Relaxed structures from a DFT study of the gas-phase reaction HfI4 + SiH(NH2)3 → HfHI3 + SiI(NH2)3; second reactant: a molecular model of a hydride on nitride, surface modeled: silicon nitride

They can include metastable forms and fragments. Learned potentials proposed many of the starting structures.

The reactants' complex (7 H, 1 Hf, 4 I, 3 N and 1 Si atoms, singlet), relaxed in ωB97X-D3(BJ):
16
pbc="F F F"
Hf 0.869 -1.522 1.166
I -1.186 -0.624 2.764
I 0.432 -4.137 1.359
I 2.481 -1.517 -1.061
I 2.812 -0.822 2.866
N -0.699 -0.909 -0.454
H -1.651 -1.104 -0.165
H -0.503 -1.349 -1.347
Si -0.21 0.806 -0.375
H 0.883 0.667 0.666
N 0.512 1.46 -1.749
H 1.439 1.185 -2.034
H -0.026 1.888 -2.485
N -1.551 1.748 0.047
H -1.478 2.752 -0.031
H -2.123 1.477 0.833
